Relaxed surfaces of Zr2B3Ag (P-3m1)

Miller indices refer to the conventional cell with roughly a = 3.2 Å, c = 35.1 Å. A slab's termination, or an adsorbate's site, needn't be the most stable one. Unless it was free, the lattice is the bulk crystal's, which may come from another functional.

A (0001) slab (4 Ag, 12 B and 8 Zr atoms), relaxed in r2SCAN with the first 18 atoms held:
24
Lattice="3.1626 0 0 -1.5813 2.7389 0 0 0 47.9566" pbc="T T F"
Zr 0 0 13.381
B 1.581 0.913 15.159
B 0 1.826 15.159
Zr 0 0 16.942
B 1.581 0.913 18.717
B 0 1.826 18.718
Zr 0 0 20.493
B 1.581 0.913 22.268
B 0 1.826 22.269
Zr 0 0 24.044
B 1.581 0.913 25.827
B 0 1.826 25.827
Zr 0 0 27.605
B 1.581 0.913 29.389
B 0 1.826 29.385
Zr 0 0 31.107
Ag 0 1.826 33.486
Ag 1.581 0.913 35.699
Ag 1.581 0.913 7.54
Zr 0 0 9.872
B 1.581 0.913 11.599
B 0 1.826 11.595
Zr 0 0 38.081
Ag 0 1.826 40.421
